Relaxed structures: Cm AlGa3N4(010) [wurtzite (11-20)] on I-42d CuAlSe2(103)

2 cells of AlGa3N4(010) on 2 of CuAlSe2(103), with [001] along [010]; the film is strained by +1.8% and −2.5% in the plane and +0.2% along its normal. The learned potential PET-MAD placed the film on the substrate, for up to three pairs of terminations. DFT then relaxed up to 6 Å on each side of the interface, with the rest of the substrate held and the rest of the film rigid, and the same atoms of each slab alone.

The interface (56 Al, 32 Cu, 72 Ga, 96 N and 64 Se atoms), relaxed in r2SCAN+rVV10:
320
Lattice="5.5753 0 0 0 20.0258 0 0 0 56" pbc="T T F"
Se 3.834 9.312 6.716
Se 1.046 19.325 6.716
Se 4.095 5.567 7.297
Se 1.307 15.58 7.297
Cu 2.582 0.673 7.56
Cu 5.369 10.686 7.56
Cu 5.101 7.664 7.87
Cu 2.313 17.677 7.87
Se 4.288 1.742 8.58
Al 5.056 3.994 8.604
Se 1.501 11.755 8.58
Al 2.268 14.007 8.604
Al 2.873 9.728 8.805
Al 0.086 19.741 8.805
Se 1.439 7.807 9.283
Se 4.227 17.82 9.283
Cu 3.124 5.856 9.441
Cu 0.337 15.869 9.441
Se 1.383 4.074 10.027
Se 4.171 14.087 10.027
Cu 2.736 2.078 10.407
Cu 5.523 12.091 10.407
Se 1.383 0.131 10.816
Se 4.17 10.144 10.816
Al 0.034 8.25 11.161
Al 2.822 18.263 11.161
Se 4.183 6.338 11.563
Se 1.395 16.351 11.563
Al 0 4.428 11.957
Al 2.788 14.441 11.957
Se 4.181 2.516 12.347
Se 1.394 12.529 12.347
Cu 0 0.585 12.724
Cu 2.788 10.598 12.724
Se 1.382 8.677 13.107
Se 4.17 18.69 13.107
Cu 2.788 6.756 13.49
Cu 0 16.769 13.49
Se 1.394 4.825 13.867
Se 4.181 14.838 13.867
Al 2.788 2.914 14.257
Al 0 12.927 14.257
Se 1.405 0.992 14.64
Se 4.193 11.005 14.64
Al 0 9.084 15.023
Al 2.788 19.097 15.023
Se 4.181 7.173 15.413
Se 1.394 17.186 15.413
Cu 0 5.242 15.79
Cu 2.788 15.255 15.79
Se 4.17 3.321 16.173
Se 1.382 13.334 16.173
Cu 0 1.399 16.556
Cu 2.788 11.413 16.556
Se 1.394 9.482 16.933
Se 4.181 19.495 16.933
Al 2.788 7.57 17.323
Al 0 17.583 17.323
Se 1.405 5.649 17.706
Se 4.193 15.662 17.706
Al 2.788 3.728 18.089
Al 0 13.741 18.089
Se 1.394 1.816 18.479
Se 4.181 11.829 18.479
Cu 0 9.898 18.856
Cu 2.788 19.911 18.856
Se 4.17 7.977 19.239
Se 1.382 17.99 19.239
Cu 0 6.056 19.622
Cu 2.788 16.069 19.622
Se 4.181 4.125 19.999
Se 1.394 14.138 19.999
Al 0 2.214 20.389
Al 2.788 12.227 20.389
Se 4.193 0.293 20.772
Se 1.405 10.306 20.772
Al 2.788 8.384 21.155
Al 0 18.397 21.155
Se 1.394 6.473 21.545
Se 4.181 16.486 21.545
Cu 2.788 4.542 21.922
Cu 0 14.555 21.922
Se 1.382 2.621 22.305
Se 4.17 12.634 22.305
Cu 2.788 0.7 22.688
Cu 0 10.713 22.688
Se 4.181 8.782 23.065
Se 1.394 18.795 23.065
Al 0 6.87 23.455
Al 2.788 16.883 23.455
Se 4.193 4.949 23.838
Se 1.405 14.962 23.838
Al 0 3.028 24.221
Al 2.788 13.041 24.221
Se 4.181 1.116 24.611
Se 1.394 11.129 24.611
Cu 2.788 9.199 24.988
Cu 0 19.212 24.988
Se 4.167 17.281 25.337
Se 1.451 7.233 25.393
Cu 5.441 15.286 25.655
Cu 2.928 5.384 25.865
Se 1.483 3.473 26.134
Se 4.028 13.41 26.175
Al 5.499 11.509 26.518
Al 2.906 1.577 26.56
Se 4.3 9.518 26.75
Se 1.604 19.605 26.735
Al 0.063 7.67 27.301
Al 2.853 17.644 27.324
Cu 2.132 13.719 27.638
Se 1.12 15.919 27.606
Se 4.179 5.914 27.881
Cu 0.186 4.117 28.082
Se 4.571 1.998 28.275
Cu 0.105 19.913 28.52
Se 0.526 12.27 28.744
Se 4.344 18.091 29.131
Se 0.974 7.865 29.615
Se 3.331 14.748 29.567
Se 3.199 10.333 29.659
Al 5.461 15.907 29.744
Se 2.047 4.4 30.037
Al 3.041 6.677 29.986
Al 3.933 12.504 30.051
Al 3.198 2.317 30.161
Se 1.724 0.53 30.27
Cu 0.91 10.39 30.302
N 3.695 7.459 31.612
N 0.115 15.597 31.632
Ga 3.759 9.433 31.768
Ga 0.066 1.435 31.944
N 3.902 2.351 31.887
Al 5.494 6.908 31.866
N 3.984 12.76 31.918
Ga 3.895 14.794 31.916
Ga 3.372 19.307 31.906
Ga 3.815 4.294 31.992
N 5.427 5.137 31.971
N 5.573 10.009 31.984
N 3.505 17.438 31.977
Ga 0.067 11.855 32.118
N 5.28 19.552 32.117
Al 5.33 17.498 32.169
Ga 0.88 4.37 33.342
Ga 2.787 6.874 33.328
Ga 0.975 14.635 33.267
Al 2.809 1.883 33.441
N 0.989 2.416 33.38
N 2.73 4.951 33.434
N 0.93 7.49 33.37
Ga 1.033 9.413 33.444
N 2.844 10.113 33.359
Al 2.916 12.027 33.367
N 1.123 12.663 33.416
N 2.664 0.037 33.545
N 2.827 15.057 33.46
Ga 2.708 16.98 33.572
N 0.875 17.521 33.662
Ga 0.864 19.429 33.663
N 3.779 7.513 34.914
Ga 0.008 1.961 35.042
N 3.695 2.484 35.014
Ga 3.725 4.424 35.026
N 0.002 5.025 35.007
Al 0.022 6.905 34.969
Ga 3.776 9.467 34.963
N 0.063 10.046 35.008
Ga 0.083 11.98 35.021
N 3.764 12.486 35.009
Ga 3.751 14.424 35.026
N 0.013 15.056 34.96
Al 5.534 16.93 35.135
N 3.754 17.532 35.121
Ga 3.693 19.459 35.075
N 5.506 0.054 35.168
N 2.762 0.063 36.642
Al 2.796 1.94 36.608
N 0.996 2.532 36.606
Ga 0.945 4.46 36.594
N 2.801 5.033 36.602
Ga 2.817 6.958 36.565
N 0.913 7.485 36.569
Ga 0.965 9.431 36.601
N 2.821 10.051 36.57
Al 2.836 11.936 36.59
N 1.025 12.523 36.604
Ga 0.952 14.454 36.581
N 2.803 15.016 36.599
Ga 2.781 16.944 36.653
N 0.917 17.494 36.654
Ga 0.948 19.44 36.653
N 0.013 0.011 38.186
Ga 0.017 1.944 38.186
N 3.704 2.484 38.186
Ga 3.739 4.427 38.186
N 0.008 5.053 38.187
Al 0.019 6.939 38.186
N 3.784 7.514 38.187
Ga 3.737 9.45 38.187
N 0.013 10.024 38.186
Ga 0.017 11.957 38.186
N 3.704 12.497 38.186
Ga 3.739 14.44 38.186
N 0.008 15.066 38.187
Al 0.019 16.952 38.186
N 3.784 17.527 38.187
Ga 3.737 19.463 38.187
N 2.795 0.047 39.77
Al 2.807 1.932 39.77
N 0.997 2.508 39.77
Ga 0.949 4.444 39.77
N 2.801 5.018 39.77
Ga 2.805 6.951 39.77
N 0.916 7.49 39.77
Ga 0.951 9.433 39.77
N 2.795 10.06 39.77
Al 2.807 11.945 39.77
N 0.997 12.521 39.77
Ga 0.949 14.457 39.77
N 2.801 15.031 39.77
Ga 2.805 16.964 39.77
N 0.916 17.503 39.77
Ga 0.951 19.446 39.77
N 0.013 0.011 41.354
Ga 0.017 1.944 41.354
N 3.704 2.484 41.354
Ga 3.739 4.427 41.354
N 0.008 5.053 41.354
Al 0.019 6.939 41.354
N 3.784 7.514 41.354
Ga 3.737 9.45 41.354
N 0.013 10.024 41.354
Ga 0.017 11.957 41.354
N 3.704 12.497 41.354
Ga 3.739 14.44 41.354
N 0.008 15.066 41.354
Al 0.019 16.952 41.354
N 3.784 17.527 41.354
Ga 3.737 19.463 41.354
N 2.795 0.047 42.938
Al 2.807 1.932 42.937
N 0.997 2.508 42.938
Ga 0.949 4.444 42.938
N 2.801 5.018 42.937
Ga 2.805 6.951 42.937
N 0.916 7.49 42.938
Ga 0.951 9.433 42.938
N 2.795 10.06 42.938
Al 2.807 11.945 42.937
N 0.997 12.521 42.938
Ga 0.949 14.457 42.938
N 2.801 15.031 42.937
Ga 2.805 16.964 42.937
N 0.916 17.503 42.938
Ga 0.951 19.446 42.938
N 0.013 0.011 44.521
Ga 0.017 1.944 44.521
N 3.704 2.484 44.521
Ga 3.739 4.427 44.521
N 0.008 5.053 44.521
Al 0.019 6.939 44.521
N 3.784 7.514 44.521
Ga 3.737 9.45 44.522
N 0.013 10.024 44.521
Ga 0.017 11.957 44.521
N 3.704 12.497 44.521
Ga 3.739 14.44 44.521
N 0.008 15.066 44.521
Al 0.019 16.952 44.521
N 3.784 17.527 44.521
Ga 3.737 19.463 44.522
N 2.807 0.046 46.112
Al 2.8 1.931 46.079
N 0.986 2.504 46.103
Ga 0.956 4.438 46.082
N 2.814 5.011 46.118
Ga 2.8 6.943 46.078
N 0.914 7.486 46.096
Ga 0.962 9.431 46.083
N 2.807 10.059 46.112
Al 2.8 11.944 46.079
N 0.986 12.517 46.103
Ga 0.956 14.451 46.082
N 2.814 15.023 46.118
Ga 2.8 16.956 46.078
N 0.914 17.499 46.096
Ga 0.962 19.444 46.083
N 0.016 0.014 47.692
Ga 0.001 1.938 47.724
N 3.711 2.494 47.67
Ga 3.766 4.428 47.738
N 0.018 5.068 47.696
Al 0.008 6.949 47.705
N 3.788 7.516 47.685
Ga 3.756 9.449 47.739
N 0.016 10.027 47.692
Ga 0.001 11.951 47.724
N 3.711 12.507 47.67
Ga 3.766 14.441 47.738
N 0.018 15.081 47.696
Al 0.008 16.962 47.705
N 3.788 17.528 47.685
Ga 3.756 19.462 47.739
Al 2.629 1.835 49.026
Ga 2.636 6.822 49.044
Al 2.629 11.848 49.026
Ga 2.636 16.834 49.044
Ga 1.137 4.334 49.057
Ga 1.157 9.339 49.058
Ga 1.137 14.347 49.057
Ga 1.157 19.352 49.058
N 0.936 7.53 49.205
N 0.936 17.543 49.205
N 2.825 0.083 49.278
N 0.981 2.528 49.25
N 2.845 5.021 49.315
N 2.825 10.096 49.278
N 0.981 12.541 49.25
N 2.845 15.034 49.315

The strained slab of Cm AlGa3N4(010) [wurtzite (11-20)] alone (24 Al, 72 Ga and 96 N atoms), relaxed in r2SCAN+rVV10:
192
Lattice="5.5753 0 0 0 20.0258 0 0 0 30.72" pbc="T T F"
N 0.048 0.035 6.607
N 0.024 5.116 6.647
N 0.048 10.048 6.607
N 0.024 15.129 6.647
N 3.731 2.543 6.721
N 3.759 7.562 6.676
N 3.731 12.556 6.721
N 3.759 17.575 6.676
Ga 5.435 1.84 6.862
Ga 3.929 4.356 6.852
Al 5.409 6.871 6.889
Ga 3.909 9.372 6.853
Ga 5.435 11.852 6.862
Ga 3.929 14.369 6.852
Al 5.409 16.884 6.889
Ga 3.909 19.385 6.853
N 2.793 0.087 8.229
Al 2.794 1.968 8.214
N 0.997 2.54 8.236
Ga 0.958 4.471 8.181
N 2.793 5.05 8.229
Ga 2.78 6.971 8.201
Ga 0.968 9.462 8.183
N 2.793 10.1 8.229
Al 2.794 11.98 8.214
N 0.997 12.553 8.236
Ga 0.958 14.484 8.181
N 2.793 15.063 8.229
Ga 2.78 16.984 8.201
Ga 0.968 19.475 8.183
N 0.915 7.526 8.256
N 0.915 17.539 8.256
N 0.017 0.032 9.809
Ga 0.005 1.961 9.838
N 3.696 2.507 9.832
Ga 3.74 4.45 9.833
N 0.008 5.08 9.813
Al 0.005 6.966 9.846
N 3.766 7.538 9.826
Ga 3.736 9.471 9.837
N 0.017 10.045 9.809
Ga 0.005 11.974 9.838
N 3.696 12.52 9.832
Ga 3.74 14.463 9.833
N 0.008 15.093 9.813
Al 0.005 16.979 9.846
N 3.766 17.551 9.826
Ga 3.736 19.484 9.837
N 2.785 0.079 11.403
Al 2.796 1.962 11.403
N 0.987 2.537 11.404
Ga 0.939 4.471 11.395
N 2.79 5.042 11.402
Ga 2.797 6.968 11.402
N 0.916 7.517 11.411
Ga 0.946 9.459 11.397
N 2.785 10.092 11.403
Al 2.796 11.975 11.403
N 0.987 12.549 11.404
Ga 0.939 14.483 11.395
N 2.79 15.055 11.402
Ga 2.797 16.981 11.402
N 0.916 17.529 11.411
Ga 0.946 19.472 11.397
N 0.005 0.037 12.982
Ga 0.009 1.97 12.982
N 3.696 2.51 12.982
Ga 3.731 4.452 12.982
N 0 5.079 12.982
Al 0.011 6.965 12.982
N 3.776 7.54 12.982
Ga 3.729 9.476 12.982
N 0.005 10.05 12.982
Ga 0.009 11.983 12.982
N 3.696 12.523 12.982
Ga 3.731 14.465 12.982
N 0 15.092 12.982
Al 0.011 16.977 12.982
N 3.776 17.553 12.982
Ga 3.729 19.489 12.982
N 2.787 0.072 14.566
Al 2.799 1.958 14.566
N 0.989 2.534 14.566
Ga 0.941 4.469 14.566
N 2.793 5.044 14.566
Ga 2.797 6.977 14.566
N 0.908 7.516 14.566
Ga 0.943 9.459 14.566
N 2.787 10.085 14.566
Al 2.799 11.971 14.566
N 0.989 12.546 14.566
Ga 0.941 14.482 14.566
N 2.793 15.056 14.566
Ga 2.797 16.99 14.566
N 0.908 17.529 14.566
Ga 0.943 19.472 14.566
N 0.005 0.037 16.15
Ga 0.009 1.97 16.149
N 3.696 2.51 16.15
Ga 3.731 4.452 16.15
N 0 5.079 16.15
Al 0.011 6.965 16.15
N 3.776 7.54 16.15
N 0.005 10.05 16.15
Ga 0.009 11.983 16.149
N 3.696 12.523 16.15
Ga 3.731 14.465 16.15
N 0 15.092 16.15
Al 0.011 16.977 16.15
N 3.776 17.553 16.15
Ga 3.729 9.476 16.15
Ga 3.729 19.489 16.15
N 2.787 0.072 17.734
Al 2.799 1.958 17.733
N 0.989 2.534 17.733
Ga 0.941 4.469 17.734
N 2.793 5.044 17.733
Ga 2.797 6.977 17.733
N 0.908 7.516 17.733
Ga 0.943 9.459 17.733
N 2.787 10.085 17.734
Al 2.799 11.971 17.733
N 0.989 12.546 17.733
Ga 0.941 14.482 17.734
N 2.793 15.056 17.733
Ga 2.797 16.99 17.733
N 0.908 17.529 17.733
Ga 0.943 19.472 17.733
N 0.005 0.037 19.317
Ga 0.009 1.97 19.317
N 3.696 2.51 19.317
Ga 3.731 4.452 19.317
N 0 5.079 19.317
Al 0.011 6.965 19.317
N 3.776 7.54 19.317
Ga 3.729 9.476 19.317
N 0.005 10.05 19.317
Ga 0.009 11.983 19.317
N 3.696 12.523 19.317
Ga 3.731 14.465 19.317
N 0 15.092 19.317
Al 0.011 16.977 19.317
N 3.776 17.553 19.317
Ga 3.729 19.489 19.317
N 2.799 0.072 20.908
Al 2.792 1.957 20.875
N 0.979 2.53 20.899
Ga 0.948 4.463 20.878
N 2.806 5.036 20.914
Ga 2.792 6.968 20.874
N 0.906 7.511 20.892
Ga 0.954 9.457 20.878
N 2.799 10.085 20.908
Al 2.792 11.97 20.875
N 0.979 12.543 20.899
Ga 0.948 14.476 20.878
N 2.806 15.049 20.914
Ga 2.792 16.981 20.874
N 0.906 17.524 20.892
Ga 0.954 19.47 20.878
N 0.008 0.04 22.488
Ga 5.569 1.964 22.519
N 3.703 2.519 22.466
Ga 3.759 4.454 22.534
N 0.01 5.094 22.492
Al 0 6.975 22.501
N 3.78 7.541 22.481
Ga 3.748 9.475 22.534
N 0.008 10.053 22.488
Ga 5.569 11.976 22.519
N 3.703 12.532 22.466
Ga 3.759 14.467 22.534
N 0.01 15.107 22.492
Al 0 16.988 22.501
N 3.78 17.554 22.481
Ga 3.748 19.488 22.534
Al 2.621 1.86 23.822
Ga 2.628 6.847 23.839
Al 2.621 11.873 23.822
Ga 2.628 16.86 23.839
Ga 1.129 4.36 23.853
Ga 1.149 9.365 23.854
Ga 1.129 14.373 23.853
Ga 1.149 19.378 23.854
N 0.973 2.554 24.046
N 0.928 7.556 24.001
N 0.973 12.567 24.046
N 0.928 17.569 24.001
N 2.817 0.109 24.074
N 2.837 5.047 24.111
N 2.817 10.122 24.074
N 2.837 15.06 24.111

The interface (56 Al, 32 Cu, 72 Ga, 96 N and 64 Se atoms), relaxed in r2SCAN+rVV10:
320
Lattice="5.5753 0 0 0 20.0258 0 0 0 57.6" pbc="T T F"
Se 4.118 0.871 7.059
Se 1.33 10.884 7.059
Se 1.42 7.025 7.94
Se 4.208 17.038 7.94
Al 2.247 9.253 8.268
Al 5.035 19.266 8.268
Se 1.452 3.224 8.965
Se 4.24 13.237 8.965
Cu 3.148 1.113 9.153
Al 2.392 5.332 9.227
Cu 0.36 11.126 9.153
Al 5.18 15.345 9.227
Se 4.168 9.386 9.707
Se 1.38 19.399 9.707
Cu 0.199 7.5 9.957
Cu 2.986 17.513 9.957
Se 4.332 5.587 10.517
Se 1.544 15.6 10.517
Al 0.033 3.53 10.827
Al 2.82 13.543 10.827
Se 4.177 1.663 11.264
Se 1.389 11.676 11.264
Al 2.832 9.792 11.634
Al 0.045 19.805 11.634
Se 1.409 7.893 12.025
Se 4.197 17.906 12.025
Cu 2.787 5.924 12.323
Cu 5.574 15.937 12.323
Se 1.382 4.021 12.788
Se 4.17 14.033 12.788
Cu 2.788 2.099 13.171
Cu 0 12.112 13.171
Se 1.394 0.169 13.549
Se 4.181 10.181 13.549
Al 0 8.27 13.938
Al 2.788 18.283 13.938
Se 4.193 6.349 14.321
Se 1.405 16.362 14.321
Al 0 4.428 14.705
Al 2.788 14.441 14.705
Se 4.181 2.516 15.094
Se 1.394 12.529 15.094
Cu 0 0.585 15.471
Cu 2.788 10.598 15.471
Se 1.382 8.677 15.854
Se 4.17 18.69 15.854
Cu 2.788 6.756 16.238
Cu 0 16.769 16.238
Se 1.394 4.825 16.614
Se 4.181 14.838 16.614
Al 2.788 2.914 17.004
Al 0 12.927 17.004
Se 1.405 0.992 17.387
Se 4.193 11.005 17.387
Al 0 9.084 17.77
Al 2.788 19.097 17.77
Se 4.181 7.173 18.16
Se 1.394 17.186 18.16
Cu 0 5.242 18.537
Cu 2.788 15.255 18.537
Se 4.17 3.321 18.92
Se 1.382 13.334 18.92
Cu 0 1.399 19.303
Cu 2.788 11.413 19.303
Se 1.394 9.482 19.68
Se 4.181 19.495 19.68
Al 2.788 7.57 20.07
Al 0 17.583 20.07
Se 1.405 5.649 20.453
Se 4.193 15.662 20.453
Al 2.788 3.728 20.837
Al 0 13.741 20.837
Se 1.394 1.816 21.226
Se 4.181 11.829 21.226
Cu 0 9.898 21.603
Cu 2.788 19.911 21.603
Se 4.17 7.977 21.986
Se 1.382 17.99 21.986
Cu 0 6.056 22.37
Cu 2.788 16.069 22.37
Se 4.181 4.125 22.747
Se 1.394 14.138 22.747
Al 0 2.214 23.136
Al 2.788 12.227 23.136
Se 4.193 0.293 23.519
Se 1.405 10.306 23.519
Al 2.788 8.384 23.902
Al 0 18.397 23.902
Se 1.394 6.473 24.292
Se 4.181 16.486 24.292
Cu 2.788 4.542 24.669
Cu 0 14.555 24.669
Se 1.382 2.621 25.052
Se 4.17 12.634 25.052
Cu 2.788 0.7 25.436
Cu 0 10.713 25.436
Se 4.181 8.782 25.812
Se 1.394 18.795 25.812
Al 0.015 6.875 26.187
Al 2.787 16.862 26.184
Se 1.485 14.905 26.54
Se 4.152 4.986 26.59
Al 5.532 3.068 26.943
Al 2.928 13.022 27.095
Se 4.087 1.192 27.347
Se 1.461 11.103 27.312
Cu 5.474 19.291 27.615
Cu 2.853 9.201 27.814
Se 1.467 7.178 28.102
Se 4.188 17.333 28.075
Cu 0.116 15.403 28.428
Cu 2.987 5.294 28.686
Se 1.249 3.499 28.911
Se 4.377 13.484 28.996
Al 2.577 1.518 29.196
Al 0.269 11.575 29.367
Al 5.254 7.292 29.635
Al 2.401 17.663 29.588
Se 1.135 19.676 29.63
Se 4.444 9.484 29.664
Se 1.388 15.846 30.406
Cu 4.981 3.707 30.463
Se 2.154 11.675 30.737
Se 3.956 5.787 30.791
Se 3.671 1.864 31.203
Cu 2.625 13.949 31.167
Cu 0.16 0.751 31.475
Cu 3.184 9.31 31.548
N 2.204 4.247 33.087
N 2.166 9.335 33.124
N 2.178 14.271 33.106
N 2.264 19.28 33.096
Al 2.28 1.068 33.193
N 0.533 1.683 33.163
Ga 0.503 3.553 33.225
Ga 2.105 6.069 33.237
N 0.388 6.778 33.158
Al 1.952 11.182 33.162
N 0.231 11.774 33.202
Ga 0.446 8.595 33.285
Ga 0.424 13.582 33.325
Ga 2.008 16.124 33.278
N 0.295 16.807 33.263
Ga 0.539 18.619 33.3
Ga 3.156 3.635 34.627
N 4.99 4.269 34.634
Al 5.005 6.156 34.634
Ga 5.04 1.148 34.691
N 3.179 1.704 34.711
N 3.206 6.742 34.663
Ga 3.118 8.665 34.671
N 4.946 9.263 34.699
Ga 4.87 11.188 34.703
N 2.999 11.724 34.67
Ga 3.115 13.654 34.668
N 4.933 14.317 34.714
Al 4.943 16.199 34.713
N 3.147 16.744 34.7
Ga 3.155 18.675 34.657
N 4.99 19.27 34.709
N 2.214 4.229 36.249
Al 2.226 1.149 36.276
N 0.417 1.736 36.284
Ga 0.357 3.665 36.269
Ga 2.2 6.152 36.264
N 0.308 6.693 36.266
Ga 0.328 8.636 36.288
N 2.163 9.278 36.261
Al 2.133 11.169 36.271
N 0.322 11.737 36.298
Ga 0.313 13.668 36.306
N 2.166 14.242 36.271
Ga 2.163 16.172 36.295
N 0.286 16.718 36.317
Ga 0.359 18.655 36.297
N 2.198 19.292 36.271
Ga 4.989 1.157 37.849
Ga 3.129 3.64 37.848
N 4.972 4.275 37.84
Al 4.977 6.156 37.847
N 3.164 6.732 37.844
Ga 3.106 8.665 37.847
N 3.068 11.705 37.846
N 3.107 1.7 37.862
N 4.958 9.232 37.855
Ga 4.952 11.162 37.869
Ga 3.109 13.648 37.851
N 4.944 14.287 37.867
Al 4.96 16.169 37.871
N 3.156 16.747 37.857
Ga 3.123 18.683 37.852
N 4.974 19.258 37.856
Al 2.186 1.147 39.434
N 0.376 1.722 39.434
Ga 0.329 3.658 39.435
N 2.181 4.232 39.434
Ga 2.184 6.165 39.434
N 0.296 6.705 39.434
Ga 0.331 8.648 39.434
N 2.175 9.274 39.434
Al 2.186 11.159 39.434
N 0.376 11.735 39.434
Ga 0.329 13.671 39.435
N 2.181 14.245 39.434
Ga 2.184 16.178 39.434
N 0.296 16.718 39.434
Ga 0.331 18.66 39.434
N 2.175 19.287 39.434
Ga 4.972 1.159 41.018
N 3.083 1.698 41.018
Ga 3.119 3.641 41.018
N 4.963 4.268 41.018
Al 4.974 6.153 41.018
N 3.164 6.729 41.018
Ga 3.116 8.665 41.018
N 4.968 9.239 41.018
Ga 4.972 11.172 41.018
N 3.083 11.711 41.018
Ga 3.119 13.654 41.018
N 4.963 14.28 41.018
Al 4.974 16.166 41.018
N 3.164 16.741 41.018
Ga 3.116 18.677 41.018
N 4.968 19.252 41.018
Al 2.186 1.147 42.602
N 0.376 1.722 42.602
Ga 0.329 3.658 42.602
N 2.181 4.232 42.602
Ga 2.184 6.165 42.602
N 0.296 6.705 42.602
Ga 0.331 8.648 42.602
N 2.175 9.274 42.602
Al 2.186 11.159 42.602
N 0.376 11.735 42.602
Ga 0.329 13.671 42.602
N 2.181 14.245 42.602
Ga 2.184 16.178 42.602
N 0.296 16.718 42.602
Ga 0.331 18.66 42.602
N 2.175 19.287 42.602
Ga 4.972 1.159 44.185
N 3.083 1.698 44.185
Ga 3.119 3.641 44.185
N 4.963 4.268 44.186
Al 4.974 6.153 44.185
N 3.164 6.729 44.185
Ga 3.116 8.665 44.186
N 4.968 9.239 44.185
Ga 4.972 11.172 44.185
N 3.083 11.711 44.185
Ga 3.119 13.654 44.185
N 4.963 14.28 44.186
Al 4.974 16.166 44.185
N 3.164 16.741 44.185
Ga 3.116 18.677 44.186
N 4.968 19.252 44.185
Al 2.186 1.147 45.769
N 0.376 1.722 45.769
Ga 0.329 3.658 45.769
N 2.181 4.232 45.769
Ga 2.184 6.165 45.769
N 0.296 6.705 45.769
Ga 0.331 8.648 45.769
N 2.175 9.274 45.769
Al 2.186 11.159 45.769
N 0.376 11.735 45.769
Ga 0.329 13.671 45.769
N 2.181 14.245 45.769
Ga 2.184 16.178 45.769
N 0.296 16.718 45.769
Ga 0.331 18.66 45.769
N 2.175 19.287 45.769
Ga 4.968 1.151 47.326
N 3.081 1.693 47.344
Ga 3.129 3.639 47.331
Al 4.967 6.152 47.327
Ga 3.123 8.658 47.33
Ga 4.968 11.164 47.326
N 3.081 11.706 47.344
Ga 3.129 13.652 47.331
Al 4.967 16.165 47.327
Ga 3.123 18.671 47.33
N 4.974 4.267 47.36
N 3.154 6.725 47.351
N 4.981 9.231 47.366
N 4.974 14.28 47.36
N 3.154 16.738 47.351
N 4.981 19.244 47.366
N 0.38 1.723 48.933
N 2.183 4.235 48.94
N 0.303 6.714 48.918
N 2.185 9.289 48.944
N 0.38 11.736 48.933
N 2.183 14.248 48.94
N 0.303 16.727 48.918
N 2.185 19.302 48.944
Al 2.175 1.157 48.953
Ga 0.348 3.657 48.986
Ga 2.168 6.159 48.971
Ga 0.358 8.649 48.986
Al 2.175 11.17 48.953
Ga 0.348 13.67 48.986
Ga 2.168 16.171 48.971
Ga 0.358 18.662 48.986
Ga 4.803 1.029 50.291
Ga 3.325 3.547 50.306
Al 4.796 6.055 50.274
Ga 3.304 8.555 50.305
Ga 4.803 11.042 50.291
Ga 3.325 13.56 50.306
Al 4.796 16.068 50.274
Ga 3.304 18.568 50.305
N 3.103 1.738 50.453
N 4.993 4.304 50.526
N 3.148 6.749 50.498
N 3.103 11.751 50.453
N 4.993 14.317 50.526
N 3.148 16.762 50.498
N 5.013 9.242 50.563
N 5.013 19.255 50.563
